Relaxed structures: Fm-3m Au(110) on Ia-3 AgSbF6(110)

6 cells of Au(110) on 1 of AgSbF6(110), with [1-10] along [1-1-1]; the film is strained by −4.8% and −4.8% in the plane and +8.2% along its normal. The learned potential PET-MAD placed the film on the substrate, for up to three pairs of terminations. DFT then relaxed up to 6 Å on each side of the interface, with the rest of the substrate held and the rest of the film rigid, and the same atoms of each slab alone.

The interface (Ag12Au48F72Sb12), relaxed in r2SCAN+rVV10:
144
Lattice="8.3029 0 0 -2.7677 7.8281 0 0 0 48" pbc="T T F"
F 0.068 5.85 7.378
F 5.534 2.807 7.751
F 4.97 0.153 8.157
F 6.122 5.532 8.854
F -0.118 3.686 8.986
F 7.211 1.082 9.065
Sb 5.377 1.667 9.222
Sb -0.299 5.569 9.187
Ag 3.839 6.223 9.414
F 3.547 2.148 9.453
F -0.414 7.453 9.494
F 1.566 5.628 9.632
Ag 1.137 1.671 9.733
F 5.883 3.04 10.438
F 5.264 0.476 10.736
F 5.404 7.194 11.001
F -0.65 5.326 11.052
F 1.642 3.366 11.345
F 3.859 4.896 11.561
F -0.569 1.706 12.165
F 1.793 0.498 12.402
F 3.896 2.429 12.513
Ag 6.609 3.871 12.647
Sb 2.75 3.933 12.776
Sb 5.53 7.825 12.789
Ag 4.169 0.062 12.865
F 1.643 5.456 13.012
F 3.729 7.327 13.138
F 6.075 6.107 13.383
F 1.643 2.943 13.968
F 3.892 4.458 14.214
F 6.075 2.294 14.376
F 0.138 0.622 14.572
F 0.138 7.113 14.734
F -0.54 4.487 14.98
F 3.732 1.893 15.565
F 5.673 0.094 15.811
F 1.803 5.316 15.922
Ag 1.384 1.957 16.169
Sb 5.535 1.957 16.169
Sb 0 5.871 16.169
Ag 4.152 5.871 16.169
F -1.803 6.427 16.415
F 5.397 3.82 16.527
F 7.338 2.021 16.773
F 0.54 7.255 17.357
F -0.138 4.629 17.604
F 2.63 3.292 17.766
F 4.995 1.62 17.962
F 4.411 7.284 18.124
F 1.125 0.971 18.37
F 2.227 5.635 18.954
F 4.57 4.405 19.201
F -1.643 6.314 19.312
Sb 0 0 19.558
Ag 4.152 0 19.558
Ag -1.384 3.914 19.558
Sb 2.768 3.914 19.558
F 7.178 1.514 19.805
F 0.965 3.423 19.916
F 3.308 2.193 20.163
F 4.411 6.857 20.747
F 1.125 0.544 20.993
F 0.54 6.208 21.155
F 2.906 4.536 21.351
F 5.673 3.199 21.513
F 4.995 0.573 21.76
F -1.833 5.835 22.341
F 7.372 1.403 22.643
F 0.103 4.037 22.561
Ag 1.473 2.099 22.751
Ag 4.088 6.067 22.935
Sb 5.577 1.952 22.959
Sb -0.033 5.894 22.951
F 3.775 2.502 23.242
F -0.175 7.758 23.265
F 1.779 5.921 23.531
F 6.126 3.292 24.154
F 5.476 0.696 24.37
F 5.477 7.402 24.5
F -0.558 5.539 24.721
F 1.755 3.441 24.856
F 3.994 5 25.149
F -0.361 1.852 26.001
F 1.994 0.44 26.113
Sb 0.15 0.069 26.291
F 3.894 2.518 26.328
Sb 2.8 4.084 26.271
F 1.718 5.621 26.566
F 6.117 6.099 26.815
F 3.883 7.499 26.79
F 1.601 3.194 27.484
Ag 4.354 0.47 27.791
F 3.816 4.628 27.815
Ag -1.048 4.333 27.997
F 0.414 0.5 28.16
Au 5.791 2.371 29.465
Au 0.276 6.367 29.493
Au 3.036 6.429 29.509
Au 3.04 2.296 29.587
Au 0.24 2.46 29.667
Au 5.801 6.252 29.655
Au 1.684 4.389 31.037
Au 1.652 0.433 31.14
Au 4.436 0.437 31.053
Au 7.195 0.44 31.12
Au 4.408 4.34 31.062
Au -1.107 4.366 31.065
Au 3.055 2.411 32.644
Au 3.038 6.307 32.646
Au 0.276 2.421 32.666
Au 5.813 2.405 32.665
Au 0.284 6.305 32.67
Au 5.818 6.292 32.673
Au 4.431 0.445 34.194
Au 7.198 0.435 34.221
Au 1.666 0.453 34.224
Au -1.104 4.355 34.212
Au 1.666 4.354 34.224
Au 4.429 4.36 34.224
Au 0.28 2.401 35.809
Au 3.048 2.401 35.809
Au 5.815 2.401 35.809
Au 0.28 6.315 35.809
Au 3.048 6.315 35.809
Au 5.815 6.315 35.809
Au 1.666 0.444 37.386
Au 4.433 0.444 37.386
Au 7.201 0.444 37.386
Au -1.102 4.358 37.386
Au 1.666 4.358 37.386
Au 4.433 4.358 37.386
Au 0.282 2.399 39.031
Au 3.049 2.399 39.031
Au 5.817 2.399 39.031
Au 0.282 6.313 39.031
Au 3.049 6.313 39.031
Au 5.817 6.313 39.031
Au 1.668 0.443 40.516
Au 4.436 0.443 40.516
Au 7.203 0.443 40.516
Au -1.099 4.357 40.516
Au 1.668 4.357 40.516
Au 4.436 4.357 40.516

The strained slab of Fm-3m Au(110) alone (Au48), relaxed in r2SCAN+rVV10:
48
Lattice="8.3029 0 0 -2.7677 7.8281 0 0 0 25.6" pbc="T T F"
Au 0.281 2.4 7.389
Au 3.048 2.4 7.389
Au 5.816 2.4 7.389
Au 0.281 6.314 7.389
Au 3.048 6.314 7.389
Au 5.816 6.314 7.389
Au 1.664 0.443 8.861
Au 4.432 0.443 8.861
Au 7.199 0.443 8.861
Au -1.104 4.357 8.861
Au 1.664 4.357 8.861
Au 4.432 4.357 8.861
Au 0.279 2.4 10.454
Au 3.047 2.4 10.454
Au 5.815 2.4 10.454
Au 0.279 6.314 10.454
Au 3.047 6.314 10.454
Au 5.815 6.314 10.454
Au 1.663 0.443 12.005
Au 4.43 0.443 12.005
Au 7.198 0.443 12.005
Au -1.105 4.357 12.005
Au 1.663 4.357 12.005
Au 4.43 4.357 12.005
Au 0.279 2.4 13.603
Au 3.046 2.4 13.603
Au 5.814 2.4 13.603
Au 0.279 6.314 13.603
Au 3.046 6.314 13.603
Au 5.814 6.314 13.603
Au 1.664 0.443 15.18
Au 4.432 0.443 15.18
Au 7.199 0.443 15.18
Au -1.104 4.357 15.18
Au 1.664 4.357 15.18
Au 4.432 4.357 15.18
Au 0.28 2.398 16.825
Au 3.048 2.398 16.825
Au 5.815 2.398 16.825
Au 0.28 6.312 16.825
Au 3.048 6.312 16.825
Au 5.815 6.312 16.825
Au 1.667 0.442 18.311
Au 4.434 0.442 18.311
Au 7.202 0.442 18.311
Au -1.101 4.356 18.311
Au 1.666 4.356 18.311
Au 4.434 4.356 18.311
